Relaxed structures from a DFT study of these cases:
- tetrakis(dimethylamido)hafnium adsorbed on a full inhibitor layer of methanesulfonic acid (bound by MeSO3H → CH3SO3* + ½ H2; 5.4 per nm²) on bare Cu(111)
- the reaction Hf(NMe2)4 → C8H23HfN4* + H* (by C-H scission; Hf(NMe2)4 = tetrakis(dimethylamido)hafnium) at a full inhibitor layer of methanesulfonic acid (bound by MeSO3H → CH3SO3* + ½ H2; 5.4 per nm²) on bare Cu(111)
- the reaction Hf(NMe2)4 → Hf(NMe2)3* + NMe2* (Hf(NMe2)4 = tetrakis(dimethylamido)hafnium) at a full inhibitor layer of methanesulfonic acid (bound by MeSO3H → CH3SO3* + ½ H2; 5.4 per nm²) on bare Cu(111)
- the reaction [CH3O3S]* + Hf(NMe2)4 → NMe2* + [CH3O3S]Hf(NMe2)3* (Hf(NMe2)4 = tetrakis(dimethylamido)hafnium) at a full inhibitor layer of methanesulfonic acid (bound by MeSO3H → CH3SO3* + ½ H2; 5.4 per nm²) on bare Cu(111)
- tetrakis(dimethylamido)hafnium adsorbed on a full inhibitor layer of methanesulfonic acid (bound by MeSO3H → CH3SO3* + ½ H2; 5.4 per nm²), less one molecule per cell, on bare Cu(111)
- the reaction Hf(NMe2)4 → C8H23HfN4* + H* (by C-H scission; Hf(NMe2)4 = tetrakis(dimethylamido)hafnium) at a full inhibitor layer of methanesulfonic acid (bound by MeSO3H → CH3SO3* + ½ H2; 5.4 per nm²), less one molecule per cell, on bare Cu(111)

They can include metastable forms and reference structures, such as a clean host or a free molecule. Learned potentials proposed many of the starting structures, and made any amorphous part.

A slab (C7Cu108H21O21S7), relaxed in r2SCAN+rVV10 with the first 54 atoms held:
164
Lattice="13.0813 0 0 -6.5407 11.3288 0 0 0 25" pbc="T T F"
Cu 2.907 0 6
Cu 7.267 0 6
Cu 11.628 0 6
Cu 0.727 1.259 6
Cu 5.087 1.259 6
Cu 9.448 1.259 6
Cu -1.454 2.518 6
Cu 2.907 2.518 6
Cu 7.267 2.518 6
Cu 0.727 3.776 6
Cu 5.087 3.776 6
Cu 9.448 3.776 6
Cu -1.454 5.035 6
Cu 2.907 5.035 6
Cu 7.267 5.035 6
Cu -3.634 6.294 6
Cu 0.727 6.294 6
Cu 5.087 6.294 6
Cu -1.454 7.553 6
Cu 2.907 7.553 6
Cu 7.267 7.553 6
Cu -3.634 8.811 6
Cu 0.727 8.811 6
Cu 5.087 8.811 6
Cu -5.814 10.07 6
Cu -1.453 10.07 6
Cu 2.907 10.07 6
Cu 1.454 0 8.056
Cu 5.814 0 8.056
Cu 10.174 0 8.056
Cu -0.727 1.259 8.056
Cu 3.634 1.259 8.056
Cu 7.994 1.259 8.056
Cu 1.454 2.518 8.056
Cu 5.814 2.518 8.056
Cu 10.174 2.518 8.056
Cu -0.727 3.776 8.056
Cu 3.634 3.776 8.056
Cu 7.994 3.776 8.056
Cu -2.907 5.035 8.056
Cu 1.454 5.035 8.056
Cu 5.814 5.035 8.056
Cu -0.727 6.294 8.056
Cu 3.634 6.294 8.056
Cu 7.994 6.294 8.056
Cu -2.907 7.553 8.056
Cu 1.454 7.553 8.056
Cu 5.814 7.553 8.056
Cu -5.087 8.811 8.056
Cu -0.727 8.811 8.056
Cu 3.634 8.811 8.056
Cu -2.907 10.07 8.056
Cu 1.454 10.07 8.056
Cu 5.814 10.07 8.056
Cu 6.52 1.236 10.11
Cu 10.903 1.247 10.1
Cu 2.162 1.261 10.103
Cu -0.014 2.506 10.147
Cu 4.351 2.501 10.121
Cu 8.714 2.498 10.067
Cu -2.17 3.76 10.12
Cu 2.168 3.769 10.102
Cu 6.531 3.779 10.102
Cu -0.009 5.014 10.141
Cu 4.351 5.014 10.129
Cu 8.707 5.023 10.08
Cu -2.165 6.275 10.107
Cu 2.177 6.281 10.146
Cu -0.012 7.527 10.106
Cu 4.341 7.513 10.112
Cu 8.703 7.554 10.117
Cu -2.197 8.784 10.105
Cu 2.178 8.785 10.102
Cu 6.525 8.784 10.082
Cu -4.368 10.052 10.076
Cu 0.001 10.062 10.084
Cu 4.333 10.052 10.083
Cu -2.19 11.322 10.069
Cu 2.167 11.295 10.125
Cu 6.526 11.324 10.089
Cu 6.533 6.282 10.154
Cu -1.455 10.069 12.048
Cu 0.748 1.211 12.149
Cu 5.059 1.23 12.146
Cu 9.419 1.257 12.09
Cu 2.898 2.482 12.136
Cu 7.286 2.492 12.077
Cu 5.107 3.724 12.118
Cu 9.423 3.74 12.074
Cu 0.728 6.292 12.134
Cu 9.446 6.287 12.057
Cu 0.695 8.81 12.076
Cu 5.08 8.776 12.057
Cu 7.246 10.051 12.05
Cu -3.646 11.306 12.063
Cu 5.044 11.255 12.082
Cu 7.267 -0.001 12.169
Cu 11.582 2.493 12.189
Cu 0.696 3.75 12.167
Cu -1.515 4.997 12.188
Cu 2.906 5.02 12.163
Cu 7.337 5.022 12.163
Cu 5.06 6.294 12.176
Cu 2.884 7.541 12.201
Cu -1.484 7.586 12.162
Cu 7.27 7.557 12.193
Cu -3.629 8.825 12.155
Cu 2.877 10.077 12.169
O 2.192 3.686 13.741
O 2.897 8.918 13.83
O 4.805 0.667 14.061
O 5.223 3.711 14.136
O 0.653 6.241 14.134
O 7.111 8.331 14.115
O -3.78 9.407 14.115
O 0.491 11.03 14.119
O 5.215 11.017 14.082
O 0.645 1.091 14.19
O 11.504 2.122 14.203
O 7.309 4.979 14.245
O 5.164 6.146 14.231
O -1.359 7.622 14.242
O -1.559 5.196 14.256
S 12.312 0.955 14.608
S 5.886 4.929 14.641
S -0.723 6.348 14.654
S 5.985 0.366 14.939
H -3.84 6.697 14.988
S -4.859 8.837 14.968
S 2.09 3.764 15.29
S 2.669 9.183 15.343
H 2.496 1.448 15.463
H -1.478 9.612 15.468
H 3.998 2.421 15.591
O 6.449 1.502 15.686
O 0.71 3.633 15.691
C -4.152 7.417 15.743
H 4.896 8.511 15.684
O 1.394 8.636 15.744
O 2.914 10.564 15.66
O 2.795 4.932 15.762
C 2.954 2.343 15.878
H 3.723 7.16 15.877
O -5.297 9.728 16.008
C 3.933 8.206 16.092
C -1.137 10.464 16.053
H -3.301 7.772 16.321
C 12.249 0.861 16.351
C 5.845 4.817 16.389
C -0.602 6.35 16.4
H 8.174 6.985 16.396
H 12.884 0.027 16.643
H 11.206 0.679 16.605
H -1.953 10.905 16.625
H -0.465 1.814 16.727
H 6.365 3.896 16.653
H 4.795 4.79 16.676
H -0.094 5.426 16.667
H -0.014 7.226 16.668
H -0.296 10.182 16.684
H 6.341 5.694 16.798
H -1.61 6.377 16.807
H 2.841 2.367 16.962
H 3.879 8.407 17.161
